Relaxed surfaces of InGaS3 (Pnnm)

Miller indices refer to the conventional cell with roughly a = 6.2 Å, b = 19.2 Å, c = 3.8 Å. A slab's termination, or an adsorbate's site, needn't be the most stable one. Unless it was free, the lattice is the bulk crystal's, which may come from another functional.

A (010) slab (4 Ga, 4 In and 12 S atoms), relaxed in r2SCAN+rVV10:
20
Lattice="3.7604 0 0 0 6.161 0 0 0 31.0992" pbc="T T F"
S 1.88 1.634 7.175
S 0 4.772 7.893
Ga 0 2.554 8.145
In 1.88 5.973 9.121
S 0 1.405 10.17
S 1.88 4.488 11.294
In 0 2.892 12.34
Ga 1.88 5.636 13.32
S 1.88 1.694 13.565
S 0 4.712 14.29
S 0 1.449 16.809
S 1.88 4.467 17.534
Ga 1.88 0.525 17.779
In 0 3.269 18.759
S 1.88 1.673 19.805
S 0 4.756 20.929
In 1.88 0.188 21.978
Ga 0 3.607 22.955
S 0 1.389 23.206
S 1.88 4.527 23.925
